Relaxed surfaces of Fe2O3 (Ia-3)

Miller indices refer to the conventional cell with roughly a = 9.4 Å. A slab's termination, or an adsorbate's site, needn't be the most stable one. Unless it was free, the lattice is the bulk crystal's, which may come from another functional.

A (100) slab (64 Fe and 96 O atoms), relaxed in r2SCAN+U:
160
Lattice="9.3607 0 0 0 9.447 0 0 0 35.2847" pbc="T T F"
O 3.575 1.374 7.313
O 8.255 8.073 7.313
Fe 2.369 0.538 8.422
Fe 7.049 8.909 8.422
Fe 4.567 2.282 8.599
Fe 9.247 7.165 8.599
O 6.317 1.086 9.072
O 1.637 8.361 9.072
O 3.252 3.639 9.29
O 7.933 5.808 9.29
O 1.003 1.521 9.368
O 5.683 7.926 9.368
O 5.758 3.512 9.666
O 1.078 5.935 9.666
O 3.636 1.057 9.858
O 8.316 8.39 9.858
Fe 2.233 2.525 10.516
Fe 6.913 6.922 10.516
Fe 0.323 0.102 10.572
Fe 6.867 2.303 10.558
Fe 4.397 4.482 10.591
Fe 9.078 4.965 10.591
Fe 2.186 7.144 10.558
Fe 5.003 9.345 10.572
O 8.225 1.041 11.463
O 1.081 3.803 11.462
O 5.762 5.643 11.462
O 3.545 8.406 11.463
O 7.895 3.609 11.665
O 3.214 5.838 11.665
O 5.658 1.385 11.8
O 0.978 8.061 11.8
O 3.667 3.226 11.875
O 8.347 6.221 11.875
O 1.439 1.192 11.951
O 6.119 8.255 11.951
Fe 9.34 2.395 12.58
Fe 4.66 7.051 12.58
Fe 7.024 0.274 12.883
Fe 2.358 4.441 12.917
Fe 7.038 5.005 12.917
Fe 2.343 9.172 12.883
Fe 4.681 2.351 13.271
Fe 0 7.095 13.271
O 6.197 3.563 13.899
O 1.516 5.884 13.899
O 3.213 1.114 13.972
O 8.372 1.475 14.025
O 1.004 3.296 14.031
O 5.684 6.15 14.031
O 3.692 7.971 14.025
O 7.893 8.332 13.972
O 5.796 1.007 14.389
O 3.59 3.717 14.389
O 8.27 5.729 14.389
O 1.116 8.439 14.389
Fe 9.04 0.014 15.284
Fe 2.337 2.339 15.292
Fe 7.033 2.316 15.262
Fe 0.341 4.725 15.278
Fe 5.021 4.721 15.278
Fe 2.353 7.13 15.262
Fe 7.017 7.107 15.292
Fe 4.359 9.432 15.284
O 1.116 1.033 16.183
O 8.273 3.704 16.18
O 3.592 5.742 16.18
O 5.796 8.413 16.183
O 3.695 1.465 16.525
O 5.694 3.264 16.504
O 1.013 6.182 16.504
O 8.376 7.981 16.525
O 7.898 1.116 16.613
O 1.485 3.599 16.627
O 6.166 5.847 16.627
O 3.217 8.329 16.613
Fe 0.018 2.377 17.333
Fe 4.698 7.069 17.333
Fe 7.043 4.401 17.606
Fe 2.362 5.045 17.606
Fe 2.362 0.322 17.678
Fe 7.043 9.124 17.678
Fe 4.698 2.345 17.952
Fe 0.018 7.1 17.952
O 6.166 1.124 18.658
O 3.217 3.606 18.671
O 7.898 5.84 18.671
O 1.485 8.322 18.658
O 1.013 1.458 18.78
O 8.376 3.258 18.759
O 3.695 6.188 18.759
O 5.694 7.988 18.78
O 3.592 1.018 19.105
O 5.796 3.689 19.102
O 1.116 5.756 19.102
O 8.273 8.427 19.105
Fe 0.341 0.001 20.007
Fe 2.353 2.406 20.023
Fe 7.017 2.384 19.992
Fe 4.359 4.708 20.001
Fe 9.04 4.738 20.001
Fe 7.033 7.04 20.023
Fe 2.337 7.062 19.992
Fe 5.021 9.445 20.007
O 8.27 1.005 20.896
O 1.116 3.716 20.895
O 5.796 5.731 20.895
O 3.59 8.441 20.896
O 5.684 1.426 21.254
O 3.692 3.248 21.26
O 7.893 3.608 21.313
O 3.213 5.838 21.313
O 8.372 6.198 21.26
O 1.004 8.02 21.254
O 1.516 1.16 21.385
O 6.197 8.286 21.385
Fe 0 2.372 22.013
Fe 4.681 7.074 22.013
Fe 7.038 0.281 22.367
Fe 2.343 4.449 22.401
Fe 7.024 4.998 22.402
Fe 2.358 9.165 22.367
Fe 4.66 2.328 22.705
Fe 9.34 7.119 22.705
O 6.119 3.531 23.333
O 1.439 5.915 23.333
O 8.347 1.497 23.409
O 3.667 7.95 23.41
O 0.978 3.338 23.485
O 5.658 6.109 23.485
O 3.214 1.114 23.62
O 7.895 8.333 23.62
O 5.762 0.92 23.823
O 3.545 3.682 23.822
O 8.225 5.764 23.822
O 1.081 8.527 23.823
Fe 9.078 0.242 24.694
Fe 2.186 2.42 24.727
Fe 5.003 4.621 24.713
Fe 0.323 4.825 24.713
Fe 6.867 7.027 24.727
Fe 4.397 9.206 24.694
Fe 6.913 2.198 24.769
Fe 2.233 7.249 24.769
O 8.316 3.667 25.427
O 3.636 5.781 25.427
O 1.078 1.212 25.619
O 5.758 8.235 25.618
O 5.683 3.203 25.916
O 1.003 6.244 25.916
O 7.933 1.084 25.995
O 3.252 8.363 25.995
O 1.637 3.638 26.213
O 6.317 5.809 26.213
Fe 9.247 2.442 26.686
Fe 4.567 7.006 26.686
Fe 7.049 4.185 26.863
Fe 2.369 5.262 26.862
O 8.255 3.35 27.972
O 3.575 6.097 27.972

A (110) slab (64 Fe and 96 O atoms), relaxed in r2SCAN+U with the first 66 atoms held:
160
Lattice="9.3607 0 0 0 13.3668 0 0 0 26.3693" pbc="T T F"
O 1.473 1.527 10.651
Fe 2.334 3.366 10.692
Fe 7.014 3.385 10.712
O 6.153 8.211 10.651
Fe 7.014 10.049 10.692
Fe 2.334 10.069 10.712
O 3.204 5.168 10.791
O 7.884 11.851 10.791
O 8.254 1.761 11.047
O 8.367 4.867 10.975
Fe 7.027 6.493 10.977
O 3.574 8.444 11.047
O 3.686 11.551 10.975
Fe 2.347 13.176 10.977
O 0.996 3.585 12.247
Fe 4.684 4.787 12.184
O 1.473 6.614 12.25
O 5.676 10.268 12.247
Fe 0.004 11.471 12.184
O 6.153 13.297 12.25
O 3.574 3.033 12.317
O 8.254 9.716 12.317
Fe 0.327 1.679 12.4
Fe 5.007 1.679 12.4
Fe 0.327 8.363 12.4
Fe 5.007 8.363 12.4
O 3.574 0.326 12.483
O 8.254 7.009 12.483
O 6.153 3.428 12.55
Fe 0.004 5.255 12.616
O 5.676 6.457 12.553
O 1.473 10.112 12.55
Fe 4.684 11.938 12.616
O 0.996 13.14 12.553
O 8.254 1.598 13.753
Fe 2.347 3.549 13.823
O 3.686 5.174 13.825
O 3.574 8.281 13.753
Fe 7.027 10.232 13.823
O 8.367 11.858 13.825
O 7.884 4.874 14.009
O 3.204 11.557 14.009
O 1.473 1.831 14.149
Fe 2.334 6.657 14.088
Fe 7.014 6.676 14.108
O 6.153 8.515 14.149
Fe 7.014 13.34 14.088
Fe 2.334 13.36 14.108
O 5.676 1.528 14.306
Fe 7.027 3.104 14.268
O 0.996 8.212 14.306
Fe 2.347 9.787 14.268
O 1.106 5.112 14.384
O 5.786 11.795 14.384
Fe 0.004 1.467 15.508
Fe 4.684 8.15 15.508
O 3.686 0.257 15.59
O 3.204 3.291 15.593
O 8.367 6.941 15.59
O 7.884 9.975 15.593
Fe 4.35 5.024 15.742
Fe 9.031 5.024 15.742
O 5.786 6.382 15.653
Fe 4.35 11.708 15.742
Fe 9.031 11.708 15.742
O 1.106 13.065 15.653
O 3.527 1.528 7.077
O 2.66 4.887 7.139
O 8.208 8.211 7.077
O 7.34 11.57 7.139
O 8.239 5.063 7.168
O 3.558 11.747 7.168
O 6.352 1.812 7.299
O 1.672 8.495 7.299
Fe 6.947 3.646 7.375
Fe 2.267 10.329 7.375
Fe 2.36 0.012 7.514
Fe 2.331 6.652 7.544
Fe 7.04 6.696 7.514
Fe 7.012 13.336 7.544
O 1.084 1.576 7.649
Fe 2.374 3.075 7.621
O 5.718 5.101 7.622
O 5.765 8.259 7.649
Fe 7.054 9.758 7.621
O 1.037 11.785 7.622
Fe 4.738 1.517 8.612
Fe 0.058 8.2 8.612
O 8.394 0.213 8.873
O 1.06 6.437 8.95
O 3.714 6.897 8.873
O 5.741 13.12 8.95
O 7.879 3.253 8.977
Fe 4.393 5.026 9.02
Fe 9.034 5.02 9.016
O 3.199 9.936 8.977
Fe 4.353 11.704 9.016
Fe 9.074 11.709 9.02
O 3.72 3.167 9.107
O 8.401 9.851 9.107
O 3.21 0.055 9.238
O 1.088 3.677 9.208
O 7.891 6.738 9.238
O 5.768 10.36 9.208
Fe 0.054 1.88 9.25
Fe 4.734 8.564 9.25
O 5.668 1.848 10.449
O 5.78 4.932 10.395
O 0.988 8.532 10.449
O 1.1 11.616 10.395
Fe 7.022 0.281 10.554
Fe 2.342 6.964 10.554
O 7.867 0.083 15.912
Fe 4.67 1.919 15.947
O 8.369 3.115 15.891
O 5.79 3.655 15.87
O 3.187 6.766 15.912
Fe 9.351 8.603 15.947
O 3.688 9.798 15.891
O 1.109 10.338 15.87
O 1.034 1.841 17.101
O 1.14 4.963 17.125
O 5.715 8.525 17.101
O 5.82 11.646 17.125
Fe 2.366 0.245 17.246
Fe 7.046 6.929 17.246
O 6.187 1.557 17.36
Fe 7.073 3.377 17.447
O 7.862 5.188 17.449
O 1.507 8.241 17.36
Fe 2.393 10.061 17.447
O 3.181 11.871 17.449
Fe 2.353 3.381 17.474
Fe 7.034 10.064 17.474
O 3.711 4.853 17.617
O 8.391 11.537 17.617
Fe 2.373 6.509 17.737
Fe 7.053 13.193 17.737
O 3.567 1.76 17.781
O 8.247 8.443 17.781
Fe 0.11 4.751 18.806
Fe 4.79 11.435 18.806
Fe 0.311 1.717 18.908
Fe 5.058 1.687 18.949
O 8.35 3.132 18.874
O 6.139 6.675 18.943
Fe 0.378 8.37 18.949
Fe 4.992 8.4 18.908
O 3.67 9.815 18.874
O 1.458 13.358 18.943
O 8.323 0.258 19.109
Fe 4.857 5.317 19.054
O 3.642 6.941 19.109
Fe 0.177 12 19.054
O 1.479 3.336 19.228
O 5.482 3.529 19.185
O 6.159 10.02 19.228
O 0.802 10.212 19.185
O 0.626 6.531 19.273
O 5.307 13.214 19.273
